Relaxed structures: amorphous SiO2/HfO2 with an oxide layer of 75% Rb and 25% Sn

Each slab has the added oxide between SiO2 below and HfO2 above. Learned potentials melted, quenched and relaxed it. DFT then relaxed only its middle, for up to 12 steps.

A slab (Hf24O103Rb6Si24Sn2), relaxed in r2SCAN:
159
Lattice="10.5 0 0 0 10.5 0 0 0 29" pbc="T T F"
O 8.751 1.072 5.058
O 0.899 1.515 5.174
O 9.747 3.645 5.265
O 7.981 8.925 5.335
O 6.188 0.344 5.535
O 9.071 6.394 5.542
O 3.649 1.097 5.589
Si 9.928 2.061 5.645
Si 7.746 10.481 5.775
O 7.373 4.471 5.914
Si 8.949 4.845 6.047
Si 2.13 1.106 6.173
Si 8.864 7.868 6.216
O 10.311 8.581 6.296
Si 5.07 1.144 6.388
O 5.533 2.681 6.554
O 1.906 10.106 6.749
Si 6.373 3.944 7.064
O 9.815 1.931 7.274
O 2.064 2.247 7.306
O 8.029 0.079 7.381
O 5.334 5.141 7.405
Si 0.784 9.171 7.433
O 9.45 4.824 7.604
O 8.181 7.773 7.702
O 4.922 0.519 7.888
O 1.421 7.861 8.118
Si 9.256 0.728 8.213
O 7.304 3.575 8.358
O 10.433 10.126 8.445
O 3.167 4.187 8.555
Si 4.35 5.271 8.674
Si 2.384 2.801 8.77
O 3.718 6.763 8.753
Si 8.483 4.578 8.899
Si 7.763 7.527 9.227
Si 2.281 7.271 9.364
Si 4.56 0.707 9.478
O 7.865 5.941 9.453
O 6.271 8.047 9.485
O 3.193 1.609 9.557
O 1.071 2.992 9.649
O 8.735 1.203 9.653
O 5.251 5.024 9.946
O 1.669 5.937 10.109
O 4.425 9.731 10.127
O 9.28 4.028 10.199
O 8.798 8.266 10.242
O 5.542 1.56 10.467
O 2.154 8.394 10.523
Si 5.221 8.411 10.684
Si 0.11 3.402 10.843
O 4.406 7.104 11.206
Si 8.774 1.26 11.266
Si 5.072 5.432 11.52
Si 2.019 5.519 11.65
O 10.149 2.074 11.678
Si 9.126 8.746 11.751
O 7.589 2.126 11.903
Si 5.962 2.329 11.851
O 0.887 4.329 11.937
O 8.73 10.313 11.937
O 5.741 3.899 11.994
O 3.484 4.911 11.951
O 6.108 8.862 11.983
O 6.448 6.182 12.139
Si 1.763 8.364 12.128
O 0.157 8.679 12.14
Rb 2.502 1.456 12.585
O 1.736 6.762 12.642
O 8.326 7.839 12.847
Si 6.677 7.611 12.884
O 2.55 9.347 13.04
O 5.296 1.755 13.236
Rb 8.278 4.482 13.358
O 6.131 7.602 14.343
O 5.391 4.972 14.649
Sn 5.502 3.041 14.85
Rb 4.354 9.778 14.993
Rb 2.71 5.386 15.447
Rb 9.828 6.915 15.367
O 7.274 2.508 15.523
Rb 8.482 0 15.736
O 3.966 2.47 15.884
Hf 6.135 6.407 16.05
O 7.816 5.16 16.171
O 4.352 7.374 16.357
O 7.562 7.897 16.417
Hf 7.635 3.56 17.298
O 5.654 4.449 17.454
O 9.637 3.891 17.83
O 9.799 1.298 17.863
Sn 4.137 2.83 17.931
O 2.358 3.944 17.851
O 5.958 1.863 18.024
O 2.387 9.117 18.018
O 9.673 9.109 17.998
O 2.521 1.45 18.055
O 2.312 6.607 18.091
O 9.668 6.623 18.123
O 6.043 6.916 18.218
Hf 4.018 7.817 18.238
Hf 7.981 7.865 18.323
Hf 0.74 2.656 18.399
Hf 0.769 8.008 18.65
O 4.587 9.582 19.102
O 7.51 9.624 19.132
O 7.603 4.244 19.294
Hf 2.616 0.082 19.515
Hf 9.484 0.161 19.463
Hf 9.472 5.197 19.54
Hf 5.917 5.337 19.532
Hf 6.063 0.525 19.566
O 4.251 4.112 19.597
Hf 2.445 5.215 19.568
O 0.716 4.103 19.839
O 0.759 1.439 20.013
O 7.832 6.648 20.043
O 4.157 6.654 19.983
O 0.78 9.469 19.962
O 4.213 1.396 20.075
O 7.864 1.407 20.08
O 0.761 6.613 20.115
O 2.511 0.226 21.686
O 6.015 0.224 21.687
O 9.51 0.231 21.689
O 2.509 5.474 21.691
O 6.011 5.475 21.689
O 9.518 5.481 21.694
O 2.512 2.752 21.883
O 6.014 2.751 21.883
O 9.513 2.759 21.88
O 2.512 8.001 21.885
O 6.014 8.001 21.883
O 9.514 8.007 21.882
Hf 0.76 1.64 22.169
Hf 4.262 1.638 22.17
Hf 7.764 1.639 22.172
Hf 0.762 6.888 22.177
Hf 4.262 6.888 22.174
Hf 7.765 6.89 22.173
Hf 2.512 4.223 23.274
Hf 6.013 4.223 23.272
Hf 9.514 4.224 23.274
Hf 2.514 9.474 23.271
Hf 6.015 9.474 23.272
Hf 9.514 9.477 23.273
O 0.761 0.269 23.641
O 4.262 0.267 23.643
O 7.761 0.267 23.647
O 4.261 5.516 23.647
O 7.76 5.517 23.644
O 0.761 3.075 23.698
O 4.263 3.075 23.697
O 7.765 3.075 23.7
O 0.763 5.518 23.653
O 0.763 8.328 23.701
O 4.263 8.326 23.697
O 7.764 8.326 23.7

A slab (Hf24O103Rb6Si24Sn2), relaxed in r2SCAN:
159
Lattice="10.5 0 0 0 10.5 0 0 0 30" pbc="T T F"
O 8.5 3.417 5.155
O 6.526 1.433 5.674
Si 7.221 2.867 6.075
O 3.839 0.305 6.243
O 5.876 3.805 6.288
Si 9.366 3.855 6.545
Si 5.399 0.698 6.64
O 9.153 5.465 6.697
O 0.466 3.497 6.765
O 6.089 9.77 6.908
O 1.533 9.385 7.095
Si 2.679 0.043 7.391
O 8.234 2.994 7.427
O 3.312 3.668 7.388
O 7.688 7.738 7.485
O 1.906 1.447 7.623
Si 4.943 3.433 7.599
Si 1.785 3.06 7.69
O 5.182 1.82 7.83
Si 8.811 6.591 7.818
O 10.291 7.312 8.01
Si 6.584 8.789 8.075
Si 1.046 8.331 8.273
O 2.461 7.602 8.717
O 5.242 8.067 8.698
O 3.459 9.999 8.737
O 5.672 4.279 8.778
O 8.081 5.749 9.016
O 7.314 9.8 9.124
O 1.367 3.552 9.186
Si 3.756 8.474 9.269
O 0.505 9.265 9.487
Si 6.8 4.995 9.732
Rb 9.273 1.71 10.015
Si 1.97 3.53 10.692
O 5.917 5.981 10.655
O 0.224 7.098 10.709
O 3.555 3.204 10.771
O 7.572 3.967 10.77
Si 7.338 9.534 10.778
O 3.714 8.433 10.857
Si 10.442 8.674 10.9
O 8.861 8.993 11.043
O 1.687 4.983 11.306
O 6.187 8.612 11.317
O 7.213 0.473 11.534
O 1.216 2.382 11.606
Si 0.535 5.98 11.835
O 9.612 5.238 11.912
Si 8.235 4.456 12.213
O 0.693 9.199 12.217
O 5.502 2.197 12.321
Si 4.28 3.21 12.26
Si 5.712 5.915 12.278
Si 4.557 8.631 12.263
O 4.692 4.713 12.6
Si 6.147 0.769 12.764
O 4.939 10.16 12.799
O 7.178 5.505 12.863
O 5.128 7.23 12.979
O 8.649 3.171 13.099
O 1.059 6.766 13.139
Si 1.553 2.495 13.231
O 3.076 8.576 13.239
O 3.137 2.799 13.331
Si 1.484 8.365 13.432
O 0.676 3.738 13.762
O 6.866 0.834 14.168
O 1.255 1.281 14.24
Rb 8.619 7.577 14.235
Si 9.632 3.632 14.383
O 9.209 5.026 14.911
O 0.887 8.709 14.862
Rb 3.501 10.285 15.349
O 9.719 2.342 15.436
Rb 2.582 5.385 15.63
Si 0.721 1.709 15.783
O 8.926 9.884 15.79
O 5.246 4.535 16.048
Sn 7.401 0.549 16.061
O 1.595 2.834 16.535
O 0.988 0.429 16.714
O 5.923 9.9 16.685
Sn 0.006 9.137 16.823
O 7.01 2.154 17.058
Rb 6.012 6.965 17.083
Rb 8.617 4.447 17.345
O 4.251 1.614 17.41
Hf 5.371 3.388 17.484
O 1.384 7.846 17.49
O 9.231 7.631 17.661
Hf 2.475 2.125 18.327
O 3.46 4.079 18.376
Hf 5.125 10.416 18.483
O 9.856 10.039 18.643
O 4.46 8.545 18.689
O 6.404 4.412 18.863
Hf 0.605 6.769 18.965
O 3.097 0.281 19.146
O 0.026 4.832 19.084
O 7.034 10.068 19.239
Hf 8.447 8.464 19.378
O 0.669 1.9 19.541
O 7.396 6.899 19.784
O 2.355 6.552 19.945
O 5.405 1.311 20.168
O 3.057 2.582 20.224
O 10.229 7.956 20.178
Hf 10.393 0.173 20.398
Hf 3.367 4.636 20.353
Hf 3.815 7.92 20.422
Hf 10.277 3.5 20.533
O 8.88 1.71 20.606
Hf 6.712 5.229 20.596
O 4.854 6.339 20.557
Hf 7.181 0.755 20.918
Hf 3.481 0.85 21.038
O 1.522 4.237 21.239
O 8.502 4.335 21.157
O 4.792 9.579 21.218
O 8.593 9.713 21.174
O 1.704 10.12 21.209
O 5.093 4.048 21.257
O 3.334 2.686 22.832
O 6.831 2.69 22.834
O 10.337 2.694 22.83
O 3.336 7.938 22.823
O 6.835 7.941 22.827
O 10.335 7.943 22.831
O 3.335 5.212 23.019
O 6.837 5.216 23.022
O 10.334 5.22 23.028
O 3.337 10.465 23.025
O 6.838 10.469 23.02
O 10.337 10.47 23.017
Hf 1.582 4.101 23.314
Hf 5.085 4.097 23.313
Hf 8.586 4.104 23.315
Hf 1.586 9.352 23.309
Hf 5.087 9.351 23.309
Hf 8.587 9.353 23.31
Hf 3.336 1.435 24.416
Hf 6.837 1.435 24.415
Hf 10.337 1.437 24.412
Hf 3.337 6.685 24.407
Hf 6.837 6.688 24.41
Hf 10.336 6.691 24.416
O 1.585 0.287 24.838
O 5.089 0.288 24.837
O 8.587 0.287 24.838
O 1.582 2.729 24.788
O 5.081 2.73 24.792
O 8.588 2.729 24.785
O 1.588 5.539 24.839
O 5.086 5.539 24.833
O 8.584 5.54 24.844
O 1.588 7.98 24.782
O 5.085 7.98 24.781
O 8.585 7.982 24.783

A slab (Hf24O103Rb6Si24Sn2), relaxed in r2SCAN:
159
Lattice="10.5 0 0 0 10.5 0 0 0 29" pbc="T T F"
O 1.021 2.878 5.138
O 8.848 3.365 5.118
O 9.662 0.844 5.269
O 3.728 3.622 5.303
O 1.872 5.429 5.325
O 8.555 5.945 5.348
O 8.934 8.699 5.265
O 5.6 1.878 5.606
O 6.349 4.383 5.6
Si 10.038 2.383 5.658
Si 2.183 3.877 5.733
Si 7.954 4.515 5.864
O 3.03 7.819 5.952
Si 8.817 10.15 6
Si 5.149 3.364 6.052
Si 9.135 7.288 6.067
O 4.617 9.996 6.121
O 7.244 10.468 6.117
O 0.26 7.228 6.245
Si 1.817 6.752 6.28
Si 5.798 0.552 6.497
Si 4.233 8.568 6.787
O 5.679 7.827 6.982
O 10.024 2.492 7.286
O 2.139 3.711 7.354
O 8.223 7.359 7.426
O 8.171 4.303 7.48
O 9.385 9.998 7.501
O 4.959 3.397 7.679
O 2.187 6.271 7.791
O 5.723 0.973 8.079
Si 9.48 3.697 8.228
Si 6.803 7.678 8.151
O 0.044 4.913 8.33
O 3.749 8.803 8.301
O 1.15 9.013 8.299
Si 1.66 4.864 8.387
Si 10.202 9.527 8.783
Si 5.187 2.313 8.857
O 6.214 6.481 9.119
O 7.051 8.897 9.215
Si 2.485 8.946 9.263
O 3.748 2.1 9.524
O 10.297 0.362 9.656
O 9.36 3.104 9.707
O 9.518 8.38 9.715
O 6.265 2.726 10.018
O 1.89 4.861 9.978
O 2.722 10.295 10.093
O 2.511 7.699 10.288
Si 8.103 8.59 10.472
Si 3.012 1.299 10.74
Si 6.103 6.481 10.745
O 1.482 1.835 10.929
Si 0.339 0.714 11.111
O 7.455 7.281 11.223
Si 9.531 3.243 11.308
O 5.907 4.995 11.302
Rb 5.382 9.95 11.319
Si 6.553 3.523 11.418
Si 1.224 5.408 11.4
O 4.819 7.251 11.397
O 8.161 9.819 11.486
Si 3.21 7.244 11.695
O 8.111 3.81 11.752
O 0.248 4.159 11.842
O 0.366 6.749 11.762
O 9.683 1.665 11.872
O 0.602 9.952 12.04
O 3.774 1.278 12.086
O 2.684 5.734 12.124
O 6.001 2.763 12.708
O 2.773 8.263 12.856
Sn 0.726 8.236 13.141
Sn 8.508 0.206 13.247
O 6.515 0.252 13.613
Si 6.526 1.87 13.991
Rb 2.011 1.206 14.126
O 8.18 2.002 14.098
O 9.653 9.483 14.194
Rb 4.002 4.372 14.475
O 0.605 7.521 14.91
O 5.67 2.281 15.246
Rb 4.741 9.66 15.673
O 2.164 3.042 15.901
Rb 9.845 2.981 16.23
O 1.654 10.044 16.174
Hf 10.496 9.041 16.31
O 7.184 4.483 16.878
Rb 2.214 6.038 17
Hf 6.178 2.874 17.207
O 9.448 0.048 17.391
O 4.41 3.871 17.471
O 6.7 0.843 17.568
O 9.008 7.973 17.58
Hf 2.639 2.605 17.705
O 9.578 5.206 17.68
O 6.521 7.943 17.666
O 3.91 0.879 17.767
O 1.038 8.206 17.757
O 3.767 8.313 17.804
Hf 7.813 6.177 17.971
Hf 7.616 9.62 18.141
O 1.316 1.189 18.321
Hf 2.358 9.78 18.263
O 1.494 3.927 18.574
O 6.115 5.915 19.106
O 6.097 2.801 19.214
Hf 4.997 7.844 19.243
Hf 10.165 0.807 19.341
Hf 5.072 0.914 19.432
Hf 10.381 4.617 19.383
Hf 10.325 7.866 19.412
Hf 4.715 4.487 19.472
O 6.129 9.656 19.543
O 9.407 2.673 19.636
O 0.881 6.311 19.742
O 0.889 9.645 19.737
O 3.632 2.671 19.849
O 3.717 6.215 19.827
O 8.725 6.339 19.811
O 8.788 9.729 19.802
O 3.631 9.829 19.893
O 4.783 0.976 21.511
O 10.03 0.973 21.491
O 4.781 4.474 21.51
O 10.031 4.468 21.495
O 4.784 7.97 21.509
O 10.031 7.973 21.493
O 2.255 0.972 21.698
O 7.502 0.969 21.694
O 2.256 4.468 21.7
O 7.502 4.47 21.688
O 2.257 7.973 21.699
O 7.503 7.969 21.685
Hf 3.373 2.72 21.996
Hf 8.62 2.72 21.973
Hf 3.374 6.221 21.993
Hf 8.621 6.219 21.973
Hf 3.371 9.722 21.992
Hf 8.619 9.719 21.972
Hf 0.778 0.969 23.081
Hf 6.038 0.968 23.092
Hf 0.782 4.467 23.083
Hf 6.038 4.469 23.089
Hf 0.782 7.97 23.08
Hf 6.04 7.967 23.088
O 9.988 2.719 23.448
O 9.989 6.22 23.447
O 9.986 9.725 23.446
O 1.93 2.717 23.517
O 4.744 2.724 23.469
O 7.186 2.72 23.506
O 1.929 6.22 23.509
O 4.742 6.221 23.469
O 7.187 6.219 23.504
O 1.928 9.72 23.513
O 4.742 9.722 23.464
O 7.186 9.714 23.506

A slab (Hf24O103Rb6Si24Sn2), relaxed in r2SCAN:
159
Lattice="10.5 0 0 0 10.5 0 0 0 29" pbc="T T F"
O 0.058 4.29 5.029
O 0.013 8.662 5.021
O 9.067 2.102 5.137
O 8.322 10.027 5.1
O 1.52 6.485 5.272
O 8.272 7.332 5.295
O 6.614 1.457 5.418
O 2.605 4.09 5.394
O 2.578 8.879 5.361
O 8.034 4.657 5.491
Si 9.26 3.594 5.698
Si 1.286 8.006 5.749
Si 9.034 8.709 5.67
Si 8.101 0.973 5.774
Si 1.323 4.971 5.769
O 4.821 10.1 5.784
O 4.25 2.17 5.878
O 4.728 7.453 5.915
O 4.949 4.838 6.216
Si 3.943 8.838 6.211
Si 5.319 1.043 6.274
Si 3.852 3.66 6.306
Si 8.076 6.075 6.298
Si 5.199 6.271 6.921
O 6.773 6.34 7.182
O 9.481 3.463 7.315
O 9.126 8.83 7.295
O 8.233 0.871 7.396
O 1.112 4.947 7.397
O 9.29 6.03 7.38
O 1.049 8.034 7.362
O 3.565 8.89 7.79
O 5.707 0.946 7.864
O 3.523 3.583 7.866
Si 10.117 4.784 8.019
Si 10.39 8.672 8.297
O 4.507 6.543 8.368
Si 7.152 0.854 8.615
O 1.491 1.993 8.643
O 0.196 10.182 8.685
Si 2.819 2.866 9.121
Si 3.794 7.885 9.051
Si 0.707 0.908 9.54
O 9.91 7.753 9.529
O 7.405 2.151 9.584
O 10.1 4.681 9.607
O 7.452 10.075 9.559
O 2.349 7.585 9.73
O 3.732 1.773 9.947
O 9.985 1.72 10.206
O 2.51 4.042 10.176
O 4.745 8.449 10.256
O 1.688 0.233 10.633
Si 8.534 2.104 10.753
Si 9.651 7.675 11.118
Si 2.937 1.101 11.231
Si 9.805 4.655 11.198
Si 7.524 9.967 11.189
Si 2.021 7.446 11.334
O 8.578 3.569 11.466
Rb 5.389 5.691 11.547
O 9.229 6.148 11.553
O 8.502 8.723 11.581
O 2.053 5.92 11.728
O 8.148 0.896 11.792
Si 2.239 4.176 11.815
O 0.555 8.052 11.811
O 6.094 9.898 11.816
Si 4.605 9.06 11.861
O 3.862 0.111 12.098
O 2.272 2.281 12.078
O 0.527 4.087 12.081
O 3.062 8.353 12.122
O 3.4 4.261 12.906
O 5.205 8.056 13.083
Rb 4.678 2.156 13.869
Rb 0.709 2.291 14.285
Rb 2.428 9.305 14.632
Rb 2.517 5.702 14.822
O 7.083 6.717 14.928
Sn 5.889 8.321 14.923
Rb 7.881 1.403 14.984
O 5.572 10.275 15.246
O 6.164 3.627 15.64
O 9.207 3.894 15.591
Hf 7.552 5.02 15.799
O 4.28 7.528 15.819
O 1.235 0.446 16.443
O 4.082 1.796 16.766
O 1.383 3.069 16.919
O 6.287 8.685 17.061
Hf 5.283 0.094 17.288
O 9.115 8.681 17.321
O 9.427 1.652 17.441
Hf 10.105 3.787 17.419
O 3.855 5.02 17.352
O 8.864 5.722 17.41
O 6.396 5.21 17.466
O 0.946 5.551 17.462
Hf 4.971 6.758 17.514
Hf 5.149 3.434 17.591
O 6.483 1.707 17.689
Sn 10.33 10.313 17.708
Hf 2.325 1.615 17.833
O 1.146 8.58 17.805
O 3.48 10.176 18.123
Hf 10.261 7.069 18.154
O 8.486 3.595 18.762
O 3.436 7.035 18.762
O 3.358 3.146 18.931
Hf 2.355 5.035 18.863
Hf 7.463 8.73 18.903
Hf 8.004 1.669 19.014
O 6.281 7.102 18.986
Hf 2.558 8.757 19.128
O 1.072 0.529 19.236
Hf 7.601 5.439 19.236
O 5.907 10.073 19.172
O 8.878 10.294 19.25
O 0.78 3.844 19.494
O 5.883 3.951 19.567
O 8.872 7.207 19.593
O 1.017 6.663 19.805
O 6.849 1.365 20.659
O 9.426 1.764 20.769
O 9.118 4.973 20.903
O 1.839 9.261 20.868
O 6.922 6.063 20.976
O 7.094 8.893 21.032
O 3.505 5.277 21.092
O 4.409 8.651 21.174
Hf 0.013 3.446 21.338
Hf 0.298 0.1 21.373
Hf 4.997 3.758 21.359
Hf 5.439 10.497 21.441
O 4.302 1.836 21.514
Hf 10.404 6.707 21.595
O 9.946 8.676 21.71
O 1.325 1.996 21.865
Hf 5.576 7.18 22.121
Hf 7.996 1.681 22.284
O 0.94 4.902 22.344
O 6.63 3.177 22.405
Hf 7.785 4.989 22.501
Hf 2.784 8.816 22.576
Hf 8.169 8.96 22.742
O 5.507 5.253 22.807
O 1.488 7.23 22.802
O 6.819 0.138 22.949
O 9.317 0.232 22.894
Hf 2.911 1.587 22.947
O 9.092 3.37 22.927
Hf 2.795 5.49 22.907
O 8.868 6.649 22.987
O 1.589 10.379 23.106
O 4.103 10.397 23.067
O 3.873 7.202 23.34
O 3.242 3.537 23.422
O 6.635 7.938 23.514

A slab (Hf24O103Rb6Si24Sn2), relaxed in r2SCAN:
159
Lattice="10.5 0 0 0 10.5 0 0 0 29" pbc="T T F"
O 4.976 3.59 5.105
O 7.311 4.863 5.157
O 5.118 6.359 5.166
O 6.064 8.851 5.218
O 5.819 0.955 5.307
O 8.28 0.032 5.438
O 8.697 2.614 5.412
O 0.345 1.408 5.484
O 3.318 1.573 5.584
Si 5.746 4.946 5.622
O 3.46 8.271 5.821
Si 6.719 10.214 5.842
Si 4.845 2.131 5.857
O 9.864 5.05 5.915
Si 5.002 7.804 5.895
Si 9.296 1.217 5.988
Si 8.514 4.124 5.969
Si 1.825 1.175 6.162
O 1.703 10.051 6.167
O 1.164 7.209 6.373
Si 2.095 8.552 6.647
Si 0.31 5.913 6.947
O 5.679 4.941 7.254
O 1.847 2.175 7.45
O 5.481 2.404 7.367
O 7.958 3.794 7.466
O 5.318 7.782 7.495
O 6.62 9.999 7.48
O 9.252 0.925 7.617
O 1.253 4.799 7.679
Si 6.4 3.652 7.938
O 9.771 6.56 7.972
O 2.117 8.838 8.246
Si 1.799 3.466 8.428
Si 5.643 9.071 8.429
O 8.858 8.914 8.646
O 4.357 10.012 8.747
Si 8.911 0.018 8.897
O 3.279 3.769 9.055
Si 9.497 7.485 9.274
Si 2.842 9.817 9.325
O 6.558 3.517 9.497
O 2.399 0.831 9.715
O 0.869 2.982 9.686
O 7.619 0.577 9.751
O 10.148 0.232 9.93
O 6.02 8.498 9.901
O 8.448 6.684 10.198
O 0.329 7.672 10.21
Si 1.739 1.984 10.638
Si 3.388 4.282 10.649
O 2.512 9.069 10.711
O 2.535 5.533 10.938
Si 6.371 3.722 11.061
Si 7.312 0.775 11.328
O 4.902 4.288 11.271
O 2.839 2.869 11.415
Si 1.247 8.309 11.392
Si 10.215 0.305 11.538
Si 5.91 8.504 11.536
O 6.608 2.197 11.694
O 7.448 4.726 11.704
Si 8.078 6.263 11.746
O 0.81 1.441 11.86
O 6.435 10.043 11.914
O 8.755 0.731 12.129
O 6.893 7.365 12.1
O 0.202 9.392 12.107
O 4.499 8.35 12.29
O 1.915 7.613 12.686
Rb 0.972 4.622 12.845
O 9.212 6.304 12.832
Rb 4.009 0.897 13.101
Si 3.381 7.923 13.444
Rb 8.504 8.892 13.92
O 3.721 6.57 14.213
Rb 8.168 2.72 14.349
O 3.205 9.161 14.475
O 5.951 1.226 15.141
O 0.233 1.983 15.229
Rb 0.14 6.773 15.242
O 4.998 4.399 15.446
O 3.14 1.92 15.626
O 6.473 8.412 15.558
O 0.589 9.456 15.809
O 8.277 0.279 15.957
Sn 4.909 2.566 16.094
Hf 3.673 5.837 16.062
O 2.112 4.598 16.231
Hf 2.573 9.516 16.413
Sn 6.387 10.119 16.384
Hf 1.492 2.709 16.496
Rb 7.243 6.05 16.479
Hf 10.092 0.459 16.568
O 2.334 7.425 16.62
O 4.44 10.3 17.178
O 1.583 0.72 17.418
O 4.851 6.359 17.586
O 10.375 2.77 17.719
O 5.857 2.88 17.755
O 10.076 6.705 18.026
O 6.731 10.203 18.407
O 2.564 9.008 18.465
O 9.79 10.245 18.468
Hf 1.441 7.279 18.567
O 8.132 4.572 19.242
O 2.704 6.06 19.315
Hf 4.657 10.291 19.309
Hf 1.337 10.435 19.434
Hf 6.531 3.111 19.544
Hf 4.578 6.519 19.541
O 3.039 0.814 19.644
O 8.172 1.884 19.623
Hf 9.774 3.15 19.56
Hf 9.056 6.353 19.685
Hf 8.258 10.122 19.693
O 8.164 8.154 19.782
O 5.158 8.414 20.009
O 5.642 1.377 20.14
O 5.603 4.898 20.094
O 0.087 4.976 20.115
O 0.657 8.45 20.071
O 0.37 1.541 20.169
O 4.23 3.17 21.744
O 9.481 3.165 21.743
O 4.232 6.662 21.739
O 9.479 6.667 21.739
O 4.229 10.179 21.736
O 9.478 10.178 21.735
O 1.505 3.168 21.942
O 6.755 3.164 21.933
O 1.502 6.665 21.936
O 6.753 6.66 21.939
O 1.503 10.169 21.932
O 6.752 10.164 21.936
Hf 0.386 1.417 22.227
Hf 5.636 1.415 22.225
Hf 0.389 4.914 22.23
Hf 5.637 4.911 22.23
Hf 0.39 8.417 22.223
Hf 5.642 8.413 22.226
Hf 2.973 3.166 23.33
Hf 8.22 3.162 23.325
Hf 2.975 6.665 23.321
Hf 8.225 6.661 23.324
Hf 2.974 10.169 23.32
Hf 8.225 10.166 23.321
O 4.263 1.417 23.698
O 9.512 1.414 23.7
O 4.265 4.916 23.702
O 9.512 4.916 23.698
O 1.827 8.417 23.744
O 4.266 8.418 23.691
O 9.517 8.418 23.692
O 1.821 1.414 23.754
O 7.069 1.415 23.75
O 1.824 4.918 23.756
O 7.072 4.91 23.755
O 7.078 8.412 23.751

A slab (Hf24O103Rb6Si24Sn2), relaxed in r2SCAN:
159
Lattice="10.5 0 0 0 10.5 0 0 0 30" pbc="T T F"
O 4.485 0.013 5.134
O 4.401 7.62 5.196
O 4.502 2.638 5.68
Si 3.951 9.093 5.732
O 2.312 8.982 5.774
O 3.802 5.15 5.876
Si 5.057 1.201 6.131
O 6.688 1.162 6.295
O 2.048 3.235 6.508
Si 3.596 3.694 6.524
Si 4.222 6.594 6.477
O 0.42 6.954 6.91
Si 1.615 8.083 6.983
O 10.227 4.294 7.133
O 8.996 0.065 7.182
O 5.656 6.439 7.219
O 4.698 9.013 7.196
O 8.428 6.353 7.409
O 2.917 7.122 7.392
Si 7.608 0.792 7.612
O 4.47 0.941 7.648
Si 0.862 3.185 7.608
Si 9.959 5.845 7.649
O 0.477 1.61 7.791
O 0.916 9.347 7.784
Si 10.395 0.1 8.045
O 4.059 3.789 8.072
Si 6.963 6.134 8.111
Si 5.059 10.08 8.344
O 6.933 4.547 8.402
O 8.03 2.126 8.483
O 6.671 10.283 8.511
O 1.39 3.783 9.035
Si 7.104 3.198 9.23
O 6.932 7.271 9.239
O 10.231 5.765 9.277
O 5.655 2.583 9.625
Si 4.348 3.566 9.717
O 4.327 9.842 9.735
O 10.09 10.301 9.65
Si 0.97 5.004 10.036
O 1.983 6.243 10.399
O 7.936 3.513 10.547
O 3.156 2.943 10.632
O 4.984 4.876 10.592
Si 7.308 7.644 10.748
O 8.73 8.381 10.957
Si 10.017 9.394 11.004
O 6.144 8.681 11.219
Si 4.609 9.243 11.202
O 0.879 4.207 11.438
O 3.451 8.161 11.44
O 0.826 8.452 11.379
O 7.225 6.219 11.514
Si 2.065 7.335 11.602
O 6.989 1.295 11.896
Si 2.063 3.11 11.923
Si 5.943 5.252 11.889
Si 7.599 2.793 11.955
O 1.069 1.772 12.221
O 9.759 10.436 12.249
O 4.605 10.342 12.397
O 9.085 2.679 12.548
O 6.532 3.879 12.57
Si 10.098 1.446 12.887
O 5.212 6.143 13.023
O 2.084 6.689 13.087
O 2.809 3.471 13.231
Sn 6.402 10.486 13.261
Rb 2.167 9.91 13.618
O 6.373 8.584 13.87
Rb 10.182 4.868 14.186
Si 5.473 7.239 14.231
O 9.936 1.376 14.473
O 3.938 7.753 14.577
Si 2.658 6.642 14.727
Rb 5.006 3.287 14.826
O 6.974 0.854 14.877
Rb 9.212 8.781 15.149
O 7.648 3.858 15.373
O 6.33 6.593 15.421
O 3.418 5.438 15.489
O 1.292 6.994 15.486
Rb 1.837 2.364 15.557
Sn 8.472 2.067 15.928
O 1.213 10.021 15.913
O 9.22 6.149 16.438
Hf 7.383 5.407 16.644
Rb 5.027 9.411 16.637
O 9.773 3.243 16.854
O 9.25 0.541 17.133
O 1.526 4.587 17.236
O 5.565 4.665 17.436
Hf 0.502 6.45 17.442
O 7.231 2.17 17.57
Hf 3.472 5.027 17.627
Hf 0.643 10.154 17.648
O 3.662 2.979 17.922
O 10.137 8.27 17.898
O 2.502 6.874 18.028
O 1.268 1.597 18.062
O 4.855 0.72 18.517
Hf 0.306 3.5 18.512
O 7.307 9.688 18.531
O 2.483 9.774 18.489
O 7.351 6.501 18.557
Hf 5.622 2.814 18.657
Hf 8.386 0.973 18.965
O 5.002 8.11 19.03
Hf 2.961 1.22 19.166
O 10.411 5.441 19.162
Hf 8.48 8.146 19.169
Hf 3.002 8.103 19.6
O 3.906 5.274 19.682
O 9.63 2.359 19.799
O 9.499 9.96 19.9
O 6.713 1.499 20.003
O 6.262 4.111 20.037
Hf 5.775 6.184 19.989
Hf 5.791 9.896 19.974
O 1.664 3.399 20.108
O 4.197 2.377 20.513
O 1.267 8.007 20.513
O 1.621 0.743 20.671
O 6.935 8.247 20.67
O 3.921 10.107 20.726
O 9.309 7.409 20.905
O 3.941 7.404 21.338
Hf 3.126 4.048 21.418
Hf 0.421 2.261 21.481
Hf 0.076 5.927 21.736
Hf 10.481 9.23 21.711
Hf 5.822 2.298 21.832
O 6.45 6.02 21.848
O 6.605 0.206 21.948
O 2.061 5.576 22.093
Hf 2.964 0.485 22.328
O 10.154 3.91 22.374
Hf 7.826 7.528 22.409
O 10.113 0.742 22.47
O 2.212 2.413 22.5
O 4.846 4.037 22.602
O 1.679 9.54 22.631
O 7.634 2.617 22.665
O 0.592 7.451 22.879
Hf 2.683 7.609 22.883
O 8.768 9.208 23.026
O 8.89 5.95 23.115
O 4.68 1.228 23.151
Hf 8.402 0.866 23.586
Hf 5.487 5.75 23.625
O 3.8 9.342 23.583
Hf 5.72 9.793 23.565
O 6.285 7.821 23.735
Hf 8.526 3.993 23.8
O 3.733 6.482 24.127
O 6.872 4.752 24.599
O 9.125 2.337 24.704
O 6.96 0.174 24.755
